Relaxed structures: amorphous Al0.8B0.2O0.91N0.39 on GaN

The learned potential PET-MAD made the insulator by melting and quenching. DFT then relaxed each cell, the stacks only partly.

A periodic stack with two interfaces, and hydrogen caps where the channel is cut (Al48B12Ga120H18N146O60), relaxed in r2SCAN:
404
Lattice="9.5674 5.5237 0 -9.5674 5.5237 0 0 0 46.8904" pbc="T T T"
Ga 0 0.002 0.008
Ga 1.59 2.782 0.027
Ga -6.347 5.58 0.004
Ga -4.856 2.819 0.113
Ga 3.132 5.535 0.129
Ga -4.771 8.289 0.076
Ga 1.535 8.311 0.065
N -0.018 1.832 0.643
N -7.963 4.634 0.623
N -1.595 4.572 0.608
N 4.772 4.631 0.647
N 7.942 4.629 0.579
N -3.179 7.346 0.624
N -0.041 7.366 0.619
N 6.337 7.384 0.572
N 3.189 1.868 0.686
N -4.802 4.639 0.709
N 1.58 4.591 0.721
N 3.13 7.388 0.705
Ga -3.188 1.845 2.566
Ga -0.002 1.844 2.586
Ga 3.186 1.845 2.608
Ga -7.966 4.611 2.59
Ga -4.784 4.617 2.614
Ga -1.593 4.598 2.556
Ga 1.586 4.599 2.62
Ga 4.785 4.608 2.599
Ga 7.967 4.607 2.565
Ga -3.184 7.354 2.579
Ga -0.008 7.356 2.576
Ga 3.179 7.369 2.632
N 0 0 3.237
N -4.784 2.762 3.237
N -1.595 2.762 3.237
N 1.595 2.762 3.237
N 4.784 2.762 3.237
N -6.378 5.524 3.237
N -3.189 5.524 3.237
N 0 5.524 3.237
N 3.189 5.524 3.237
N 6.378 5.524 3.237
N -1.595 8.286 3.237
N 1.595 8.286 3.237
Ga 0 0 5.194
Ga -4.784 2.762 5.194
Ga -1.595 2.762 5.194
Ga 1.595 2.762 5.194
Ga 4.784 2.762 5.194
Ga -6.378 5.524 5.194
Ga -3.189 5.524 5.194
Ga 0 5.524 5.194
Ga 3.189 5.524 5.194
Ga 6.378 5.524 5.194
Ga -1.595 8.286 5.194
Ga 1.595 8.286 5.194
N -3.189 1.841 5.835
N 0 1.841 5.835
N 3.189 1.841 5.835
N -7.973 4.603 5.835
N -4.784 4.603 5.835
N -1.595 4.603 5.835
N 1.595 4.603 5.835
N 4.784 4.603 5.835
N 7.973 4.603 5.835
N -3.189 7.365 5.835
N 0 7.365 5.835
N 3.189 7.365 5.835
Ga -3.189 1.841 7.792
Ga 0 1.841 7.792
Ga 3.189 1.841 7.792
Ga -7.973 4.603 7.792
Ga -4.784 4.603 7.792
Ga -1.595 4.603 7.792
Ga 1.595 4.603 7.792
Ga 4.784 4.603 7.792
Ga 7.973 4.603 7.792
Ga -3.189 7.365 7.792
Ga 0 7.365 7.792
Ga 3.189 7.365 7.792
N 0 0 8.432
N -4.784 2.762 8.432
N -1.595 2.762 8.432
N 1.595 2.762 8.432
N 4.784 2.762 8.432
N -6.378 5.524 8.432
N -3.189 5.524 8.432
N 0 5.524 8.432
N 3.189 5.524 8.432
N 6.378 5.524 8.432
N -1.595 8.286 8.432
N 1.595 8.286 8.432
Ga 0 0 10.389
Ga -4.784 2.762 10.389
Ga -1.595 2.762 10.389
Ga 1.595 2.762 10.389
Ga 4.784 2.762 10.389
Ga -6.378 5.524 10.389
Ga -3.189 5.524 10.389
Ga 0 5.524 10.389
Ga 3.189 5.524 10.389
Ga 6.378 5.524 10.389
Ga -1.595 8.286 10.389
Ga 1.595 8.286 10.389
N -3.189 1.841 11.029
N 0 1.841 11.029
N 3.189 1.841 11.029
N -7.973 4.603 11.029
N -4.784 4.603 11.029
N -1.595 4.603 11.029
N 1.595 4.603 11.029
N 4.784 4.603 11.029
N 7.973 4.603 11.029
N -3.189 7.365 11.029
N 0 7.365 11.029
N 3.189 7.365 11.029
H -3.189 1.841 12.049
H 0 1.841 12.049
H 3.189 1.841 12.049
H -7.973 4.603 12.049
H -1.595 4.603 12.049
H 4.784 4.603 12.049
H -3.189 7.365 12.049
H 0 7.365 12.049
H 3.189 7.365 12.049
H -3.189 1.841 16.009
H 0 1.841 16.009
H 3.189 1.841 16.009
H -7.973 4.603 16.009
H -1.595 4.603 16.009
H 4.784 4.603 16.009
H -3.189 7.365 16.009
H 0 7.365 16.009
H 3.189 7.365 16.009
N -3.189 1.841 17.029
N 0 1.841 17.029
N 3.189 1.841 17.029
N -7.973 4.603 17.029
N -4.784 4.603 17.029
N -1.595 4.603 17.029
N 1.595 4.603 17.029
N 4.784 4.603 17.029
N 7.973 4.603 17.029
N -3.189 7.365 17.029
N 0 7.365 17.029
N 3.189 7.365 17.029
Ga 0 0 17.669
Ga -4.784 2.762 17.669
Ga -1.595 2.762 17.669
Ga 1.595 2.762 17.669
Ga 4.784 2.762 17.669
Ga -6.378 5.524 17.669
Ga -3.189 5.524 17.669
Ga 0 5.524 17.669
Ga 3.189 5.524 17.669
Ga 6.378 5.524 17.669
Ga -1.595 8.286 17.669
Ga 1.595 8.286 17.669
N 0 0 19.626
N -4.784 2.762 19.626
N -1.595 2.762 19.626
N 1.595 2.762 19.626
N 4.784 2.762 19.626
N -6.378 5.524 19.626
N -3.189 5.524 19.626
N 0 5.524 19.626
N 3.189 5.524 19.626
N 6.378 5.524 19.626
N -1.595 8.286 19.626
N 1.595 8.286 19.626
Ga -3.189 1.841 20.266
Ga 0 1.841 20.266
Ga 3.189 1.841 20.266
Ga -7.973 4.603 20.266
Ga -4.784 4.603 20.266
Ga -1.595 4.603 20.266
Ga 1.595 4.603 20.266
Ga 4.784 4.603 20.266
Ga 7.973 4.603 20.266
Ga -3.189 7.365 20.266
Ga 0 7.365 20.266
Ga 3.189 7.365 20.266
N -3.189 1.841 22.223
N 0 1.841 22.223
N 3.189 1.841 22.223
N -7.973 4.603 22.223
N -4.784 4.603 22.223
N -1.595 4.603 22.223
N 1.595 4.603 22.223
N 4.784 4.603 22.223
N 7.973 4.603 22.223
N -3.189 7.365 22.223
N 0 7.365 22.223
N 3.189 7.365 22.223
Ga 0 0 22.863
Ga -4.784 2.762 22.863
Ga -1.595 2.762 22.863
Ga 1.595 2.762 22.863
Ga 4.784 2.762 22.863
Ga -6.378 5.524 22.863
Ga -3.189 5.524 22.863
Ga 0 5.524 22.863
Ga 3.189 5.524 22.863
Ga 6.378 5.524 22.863
Ga -1.595 8.286 22.863
Ga 1.595 8.286 22.863
N 0 0 24.82
N -4.784 2.762 24.82
N -1.595 2.762 24.82
N 1.595 2.762 24.82
N 4.784 2.762 24.82
N -6.378 5.524 24.82
N -3.189 5.524 24.82
N 0 5.524 24.82
N 3.189 5.524 24.82
N 6.378 5.524 24.82
N -1.595 8.286 24.82
N 1.595 8.286 24.82
Ga 0.006 1.822 25.449
Ga -3.196 1.853 25.443
Ga -1.571 4.609 25.449
Ga 4.76 4.624 25.427
Ga -6.393 7.353 25.405
Ga -3.17 7.362 25.416
Ga -7.984 4.613 25.456
Ga -4.788 4.586 25.459
Ga 1.599 4.609 25.53
Ga 0.017 7.363 25.52
Ga 3.199 7.371 25.509
Ga -1.589 10.115 25.486
N -6.36 7.349 27.347
N -3.168 1.844 27.367
N 0.027 1.791 27.365
N -4.766 4.568 27.389
N -1.519 4.627 27.391
N 4.687 4.607 27.395
N -7.996 4.673 27.363
N -3.176 7.36 27.385
N -1.641 10.054 27.444
N 0.065 7.361 27.503
N 3.239 7.375 27.456
N 1.62 4.582 27.555
Ga -4.782 8.28 27.713
Ga -1.547 2.752 27.893
Ga -3.159 5.502 27.926
Ga 6.319 5.517 27.926
Ga 1.617 2.684 28.025
Ga -6.374 5.494 28.003
Ga -1.573 8.221 28.138
Ga 1.675 8.379 28.098
Ga -4.726 2.751 28.181
Ga 0.039 5.519 28.215
Ga 3.163 5.596 28.246
Ga -0.04 10.985 28.163
O -1.267 2.687 29.72
O -3.023 5.282 29.74
O 5.892 5.518 29.698
O -5.766 5.841 29.726
O 2.071 8.999 29.727
O 1.652 2.064 29.79
O -1.679 7.535 29.866
N 9.217 5.449 30.044
N -4.4 2.853 30.091
O 3.079 6.049 30.12
O 0.091 5.486 30.154
Al 0.034 1.687 30.444
Al -4.574 4.698 30.435
Al 7.437 5.346 30.695
Al -2.638 2.764 30.852
Al -1.638 5.658 30.861
Al 4.834 6.563 30.856
Al -6.706 6.786 30.944
Al 1.183 9.48 31.144
Al 1.516 6.278 31.17
B -1.97 7.997 31.166
N -2.278 9.304 31.475
N 6.829 6.728 31.711
O -2.175 4.154 31.813
O 3.513 2.485 31.949
N 0.862 7.827 31.925
O -4.611 5.337 32.029
N -7.56 5.451 32.019
O 0.203 2.239 32.079
N -1.944 6.913 32.209
O 1.805 5.091 32.608
O 4.431 6.2 32.597
Al 0.812 3.633 33.047
Al -6.068 4.904 33.113
Al 0.987 0.985 33.201
Al -3.781 6.503 33.191
Al -2.575 9.304 33.209
Al -0.348 7.527 33.26
Al 6.129 6.584 33.371
Al -2.399 4.04 33.599
O 3.657 8.806 33.56
Al 3.494 2.431 33.728
Al 3.199 5.636 33.733
O -3.863 8.224 33.698
O -0.613 4.256 33.842
O 1.703 2.431 33.991
O 9.462 5.546 34.042
O -1.078 8.953 34.139
O 6.355 5.051 34.218
N -5.586 6.272 34.198
N -3.268 2.599 34.336
O -3.069 5.452 34.447
O 3.711 4.053 34.672
O 0.162 6.725 34.776
B -0.608 10.133 34.849
Al 4.375 8.212 35.036
Al 5.506 3.626 35.312
Al -0.365 5.124 35.379
N 3.139 6.552 35.36
Al -4.58 5.898 35.688
O 1.837 9.043 35.861
Al -2.365 2.665 36.008
Al 1.477 7.342 35.958
O -0.837 10.217 36.182
N 1.139 4.5 36.286
Al 3.005 4.836 36.315
N -4.238 7.57 36.348
N -0.914 1.642 36.406
N -5.366 4.146 36.356
O -1.451 4.166 36.38
B -6.882 4.263 36.631
O 5.622 4.679 36.759
N -3.834 2.225 36.978
B 8.591 5.87 36.964
Al 0.088 3.007 37.099
B -4.873 3.127 37.404
B 0.778 5.31 37.532
N 0.776 6.699 37.592
O -7.319 4.923 37.733
Al 6.208 6.094 37.686
Al 5.083 3.086 37.755
N 3.425 4.082 37.99
O 1.251 2.055 38.15
N 7.971 5.668 38.299
O 0.431 4.396 38.551
N 3.961 8.465 38.624
Al 1.958 3.551 38.949
O 5.163 6.299 39.133
O -1.688 7.776 39.12
Al 0.042 7.372 39.205
Al 2.486 9.464 39.19
N 5.698 3.452 39.447
Al 4.381 4.742 39.463
B 4.644 7.579 39.501
Al 1.429 1.087 39.609
B 8.334 5.417 39.633
B -2.461 8.758 39.618
N 1.024 8.719 39.941
O -6.902 5.453 40.264
O 1.991 2.595 40.431
N -0.187 0.6 40.513
N -1.745 9.817 40.473
O 3.102 5.073 40.552
O 0.006 6.16 40.642
O 4.905 7.911 40.758
Al 0.116 9.549 41.226
B 0.48 5.426 41.546
B -0.536 1.088 41.829
Al 6.772 4.804 41.844
Al -6.714 5.411 42.018
Al 2.098 3.045 42.105
Al 3.436 5.466 42.189
Al 4.624 8.269 42.349
O 5.264 5.443 42.404
N 1.084 4.668 42.462
O 7.837 6.163 42.528
O 1.368 10.13 42.53
O 0.269 1.877 42.62
O -5.438 4.424 42.744
O -6.637 7.009 42.705
O 3.261 7.17 42.862
O -0.605 8.863 42.95
O -2.94 9.028 43.137
N 3.34 3.958 43.293
O -3.624 2.698 43.422
B -1.742 8.692 43.741
Al 5.097 4.239 43.947
Al 6.863 6.918 43.962
Al 0.657 9.572 44.034
Al 3.309 2.091 44.346
Al 1.623 4.577 44.307
Al 0.223 1.719 44.404
Al -4.811 4.58 44.429
Al 2.932 7.443 44.558
O 6.067 5.569 44.925
O -1.421 2.066 45.034
N 1.632 2.714 45.02
O -9.298 5.507 44.983
O 1.501 8.388 45.022
O -1.532 8.471 45.039
O 4.755 2.879 45.13
O -3.335 5.125 45.087
O 0.213 5.257 45.081
O -6.03 5.856 45.062
O 2.857 5.812 45.196
O 4.125 8.579 45.237
Ga -1.601 2.75 46.825
Ga -3.188 5.491 46.827
Ga 0.002 5.495 46.817
Ga 6.325 5.539 46.816
Ga -1.626 8.284 46.863

A periodic stack with two interfaces, and hydrogen caps where the channel is cut (Al48B12Ga120H18N146O60), relaxed in r2SCAN:
404
Lattice="9.5674 5.5237 0 -9.5674 5.5237 0 0 0 47.4221" pbc="T T T"
Ga 3.188 5.503 0.01
Ga -1.616 8.289 0.009
Ga 1.527 8.303 0.043
Ga -0.017 0.061 0.086
Ga 4.768 2.822 0.09
Ga -6.405 5.502 0.083
Ga -0.026 5.54 0.081
N 3.144 1.864 0.547
N -1.658 4.602 0.537
N 3.171 7.387 0.526
N 7.949 4.625 0.573
N -0.024 1.9 0.666
N -4.798 4.626 0.681
N 1.581 4.629 0.67
N 4.757 4.627 0.737
N -3.216 7.399 0.672
N -0.038 7.381 0.697
N 6.357 7.363 0.69
N 1.558 10.136 0.693
Ga 3.18 1.849 2.576
Ga -0.005 1.856 2.601
Ga -4.779 4.604 2.61
Ga -1.61 4.595 2.558
Ga 1.599 4.604 2.607
Ga 4.785 4.612 2.63
Ga 7.961 4.607 2.568
Ga -3.19 7.368 2.611
Ga -0.007 7.37 2.624
Ga 3.192 7.366 2.563
Ga 6.379 7.36 2.601
Ga 1.588 10.127 2.627
N 0 0 3.237
N -4.784 2.762 3.237
N -1.595 2.762 3.237
N 1.595 2.762 3.237
N 4.784 2.762 3.237
N -6.378 5.524 3.237
N -3.189 5.524 3.237
N 0 5.524 3.237
N 3.189 5.524 3.237
N 6.378 5.524 3.237
N -1.595 8.286 3.237
N 1.595 8.286 3.237
Ga 0 0 5.194
Ga -4.784 2.762 5.194
Ga -1.595 2.762 5.194
Ga 1.595 2.762 5.194
Ga 4.784 2.762 5.194
Ga -6.378 5.524 5.194
Ga -3.189 5.524 5.194
Ga 0 5.524 5.194
Ga 3.189 5.524 5.194
Ga 6.378 5.524 5.194
Ga -1.595 8.286 5.194
Ga 1.595 8.286 5.194
N -3.189 1.841 5.835
N 0 1.841 5.835
N 3.189 1.841 5.835
N -7.973 4.603 5.835
N -4.784 4.603 5.835
N -1.595 4.603 5.835
N 1.595 4.603 5.835
N 4.784 4.603 5.835
N 7.973 4.603 5.835
N -3.189 7.365 5.835
N 0 7.365 5.835
N 3.189 7.365 5.835
Ga -3.189 1.841 7.792
Ga 0 1.841 7.792
Ga 3.189 1.841 7.792
Ga -7.973 4.603 7.792
Ga -4.784 4.603 7.792
Ga -1.595 4.603 7.792
Ga 1.595 4.603 7.792
Ga 4.784 4.603 7.792
Ga 7.973 4.603 7.792
Ga -3.189 7.365 7.792
Ga 0 7.365 7.792
Ga 3.189 7.365 7.792
N 0 0 8.432
N -4.784 2.762 8.432
N -1.595 2.762 8.432
N 1.595 2.762 8.432
N 4.784 2.762 8.432
N -6.378 5.524 8.432
N -3.189 5.524 8.432
N 0 5.524 8.432
N 3.189 5.524 8.432
N 6.378 5.524 8.432
N -1.595 8.286 8.432
N 1.595 8.286 8.432
Ga 0 0 10.389
Ga -4.784 2.762 10.389
Ga -1.595 2.762 10.389
Ga 1.595 2.762 10.389
Ga 4.784 2.762 10.389
Ga -6.378 5.524 10.389
Ga -3.189 5.524 10.389
Ga 0 5.524 10.389
Ga 3.189 5.524 10.389
Ga 6.378 5.524 10.389
Ga -1.595 8.286 10.389
Ga 1.595 8.286 10.389
N -3.189 1.841 11.029
N 0 1.841 11.029
N 3.189 1.841 11.029
N -7.973 4.603 11.029
N -4.784 4.603 11.029
N -1.595 4.603 11.029
N 1.595 4.603 11.029
N 4.784 4.603 11.029
N 7.973 4.603 11.029
N -3.189 7.365 11.029
N 0 7.365 11.029
N 3.189 7.365 11.029
H -3.189 1.841 12.049
H 0 1.841 12.049
H 3.189 1.841 12.049
H -7.973 4.603 12.049
H -1.595 4.603 12.049
H 4.784 4.603 12.049
H -3.189 7.365 12.049
H 0 7.365 12.049
H 3.189 7.365 12.049
H -3.189 1.841 16.009
H 0 1.841 16.009
H 3.189 1.841 16.009
H -7.973 4.603 16.009
H -1.595 4.603 16.009
H 4.784 4.603 16.009
H -3.189 7.365 16.009
H 0 7.365 16.009
H 3.189 7.365 16.009
N -3.189 1.841 17.029
N 0 1.841 17.029
N 3.189 1.841 17.029
N -7.973 4.603 17.029
N -4.784 4.603 17.029
N -1.595 4.603 17.029
N 1.595 4.603 17.029
N 4.784 4.603 17.029
N 7.973 4.603 17.029
N -3.189 7.365 17.029
N 0 7.365 17.029
N 3.189 7.365 17.029
Ga 0 0 17.669
Ga -4.784 2.762 17.669
Ga -1.595 2.762 17.669
Ga 1.595 2.762 17.669
Ga 4.784 2.762 17.669
Ga -6.378 5.524 17.669
Ga -3.189 5.524 17.669
Ga 0 5.524 17.669
Ga 3.189 5.524 17.669
Ga 6.378 5.524 17.669
Ga -1.595 8.286 17.669
Ga 1.595 8.286 17.669
N 0 0 19.626
N -4.784 2.762 19.626
N -1.595 2.762 19.626
N 1.595 2.762 19.626
N 4.784 2.762 19.626
N -6.378 5.524 19.626
N -3.189 5.524 19.626
N 0 5.524 19.626
N 3.189 5.524 19.626
N 6.378 5.524 19.626
N -1.595 8.286 19.626
N 1.595 8.286 19.626
Ga -3.189 1.841 20.266
Ga 0 1.841 20.266
Ga 3.189 1.841 20.266
Ga -7.973 4.603 20.266
Ga -4.784 4.603 20.266
Ga -1.595 4.603 20.266
Ga 1.595 4.603 20.266
Ga 4.784 4.603 20.266
Ga 7.973 4.603 20.266
Ga -3.189 7.365 20.266
Ga 0 7.365 20.266
Ga 3.189 7.365 20.266
N -3.189 1.841 22.223
N 0 1.841 22.223
N 3.189 1.841 22.223
N -7.973 4.603 22.223
N -4.784 4.603 22.223
N -1.595 4.603 22.223
N 1.595 4.603 22.223
N 4.784 4.603 22.223
N 7.973 4.603 22.223
N -3.189 7.365 22.223
N 0 7.365 22.223
N 3.189 7.365 22.223
Ga 0 0 22.863
Ga -4.784 2.762 22.863
Ga -1.595 2.762 22.863
Ga 1.595 2.762 22.863
Ga 4.784 2.762 22.863
Ga -6.378 5.524 22.863
Ga -3.189 5.524 22.863
Ga 0 5.524 22.863
Ga 3.189 5.524 22.863
Ga 6.378 5.524 22.863
Ga -1.595 8.286 22.863
Ga 1.595 8.286 22.863
N 0 0 24.82
N -4.784 2.762 24.82
N -1.595 2.762 24.82
N 1.595 2.762 24.82
N 4.784 2.762 24.82
N -6.378 5.524 24.82
N -3.189 5.524 24.82
N 0 5.524 24.82
N 3.189 5.524 24.82
N 6.378 5.524 24.82
N -1.595 8.286 24.82
N 1.595 8.286 24.82
Ga 0.003 1.836 25.449
Ga 6.387 7.354 25.448
Ga -4.772 4.603 25.458
Ga -1.592 4.607 25.463
Ga 1.596 4.618 25.477
Ga 4.784 4.609 25.482
Ga -6.374 7.366 25.455
Ga -3.175 7.362 25.479
Ga -0.001 7.356 25.485
Ga 3.188 7.359 25.484
Ga -1.598 10.121 25.456
Ga 1.597 10.121 25.466
N 0.045 1.811 27.401
N -7.943 4.586 27.418
N -4.745 4.59 27.4
N -1.574 4.591 27.39
N 1.616 4.615 27.434
N 4.794 4.591 27.437
N -3.14 7.35 27.436
N 0.023 7.313 27.42
N 3.221 7.344 27.445
N 6.422 7.317 27.369
N -6.349 7.358 27.418
N -1.569 10.104 27.379
Ga -4.732 2.745 27.968
Ga -1.564 2.749 28
Ga 1.615 2.758 27.983
Ga -6.348 5.488 28.017
Ga -4.725 8.263 27.986
Ga 0.025 11.008 28.003
Ga -3.153 5.504 28.109
Ga 0.008 5.488 28.101
Ga 6.422 5.474 28.086
Ga 1.616 8.244 28.101
Ga -1.522 8.291 28.12
Ga 3.194 5.526 28.17
O -4.402 2.598 29.817
O -6.006 5.658 29.813
N -1.48 2.693 29.906
O 1.662 3.014 29.872
O 1.48 8.305 29.875
O -0.194 10.91 29.89
O -0.193 5.26 30.007
N -3.064 5.452 30.035
N 6.489 5.458 30.046
O -4.742 8.234 29.952
N -1.398 8.309 30.015
N 3.442 5.388 30.087
Al -1.511 0.91 30.457
Al 3.286 3.52 30.468
Al -3.047 3.619 30.543
Al 4.943 6.468 30.487
Al 0.242 9.242 30.638
Al 0.036 3.515 30.678
Al -1.489 6.477 30.667
Al -4.375 6.548 30.904
Al -2.863 9.138 30.946
B -6.58 5.685 31.088
O -7.681 4.995 31.46
O -3.083 7.482 31.746
O -5.811 6.425 31.926
Al 3.1 5.565 31.989
O -1.589 1.161 32.205
O -3.248 3.352 32.22
O 3.153 3.763 32.183
N 4.637 6.541 32.341
N 0.211 2.851 32.426
O -0.96 6.501 32.376
O 0.166 8.909 32.431
O 6.575 4.404 32.546
O 1.578 5.504 32.908
Al 6.384 6.171 32.864
B -0.57 1.8 33.039
B -2.391 6.777 32.954
Al 0.642 7.12 33.047
Al 1.69 9.693 32.985
B -3.753 4.293 33.145
O 2.329 8.03 33.077
Al 1.671 3.62 33.195
N -3.204 5.589 33.239
Al 4.005 7.8 33.592
N -4.874 3.885 33.967
N -2.347 7.667 34.223
N -0.439 1.123 34.331
Al 6.628 3.898 34.294
O -7.47 5.193 34.353
O 2.227 2.668 34.593
N 6.641 6.017 34.655
B 8.093 5.762 34.907
Al -3.307 6.184 34.946
O 0.582 7.205 34.871
O 4.926 3.977 35.025
Al 1.256 1.111 35.066
O 3.67 6.733 35.081
Al -5.847 4.895 35.158
O -5.05 6.539 35.349
Al -0.95 8.043 35.371
Al 3.811 2.64 35.497
Al 5.095 5.734 35.585
N -1.317 9.944 35.556
Al 2.058 6.878 35.887
O -2.419 5.291 36.069
O -6.097 4.027 36.599
O 1.659 1.046 36.712
O 2.163 5.355 36.861
N -1.323 7.7 37.118
O 3.566 3.063 37.202
O 1.777 8.02 37.21
O 5.039 5.644 37.357
Al -1.498 9.527 37.449
Al -1.716 5.887 37.487
B 3.093 8.716 37.592
B 1.053 4.864 37.694
Al 3.604 4.714 37.844
Al 2.095 2.19 37.891
O 0.995 3.55 37.92
Al 0.277 7.674 38.151
N 0.152 5.797 38.265
B 6.175 6.036 38.388
N 7.098 4.998 38.617
N 3.716 8.331 38.738
N 6.101 7.329 38.943
O -0.235 9.191 38.884
N -2.356 5.007 38.965
B 4.933 8.196 39.346
O 2.593 1.684 39.456
O 3.159 4.872 39.465
Al -2.38 3.105 39.679
Al -0.659 5.014 39.815
Al -1.411 9.903 40.036
Al -3.682 5.32 40.141
N -4.114 3.534 40.525
B -6.353 6.627 40.46
N -0.825 3.364 40.619
B 3.383 4.863 40.787
N -4.911 6.696 40.786
O -2.317 8.508 40.855
O -0.258 6.33 40.956
O 8.93 5.3 41.245
O 4.415 4.186 41.357
O -7.19 5.853 41.356
Al -4.046 8.422 41.408
O 2.546 5.607 41.643
O -2.699 5.661 41.668
Al -1.677 7.134 41.886
Al 0.645 0.424 42.097
O 2.513 8.264 42.064
Al -4.014 3.098 42.325
Al -6.712 4.371 42.325
Al 0.817 6.025 42.339
Al -0.819 3.238 42.405
Al -4.215 6.119 42.474
Al 3.256 6.879 42.793
O 0.083 1.769 43.149
N -5.044 4.652 43.145
N -3.531 7.692 43.085
O -2.423 3.018 43.216
O 0.356 4.439 43.183
O -0.476 7.208 43.2
N 4.942 7.156 43.211
O -8.138 4.878 43.342
O 1.857 6.344 43.879
Al 6.14 7.339 44.576
Al 1.38 4.761 44.679
Al -3.29 7.66 44.839
Al -0.056 1.864 44.895
Al -4.83 4.667 44.935
Al -0.013 7.327 44.851
Al 1.512 10.166 45.021
O 1.105 3.102 45.538
B 4.736 4.695 45.479
O -1.669 2.113 45.59
O 3.31 4.865 45.61
N 5.719 5.706 45.573
O -3.768 6.002 45.593
O -1.65 7.885 45.594
O 1.054 8.568 45.634
O 0.422 0.325 45.694
O -4.225 3.171 45.672
O 5.106 3.277 45.673
O -6.44 4.999 45.687
O 0.265 5.769 45.711
Ga 6.325 5.562 47.34
Ga -1.666 2.716 47.363
Ga -4.741 2.782 47.416
Ga 1.534 2.829 47.378
Ga -3.257 5.586 47.397
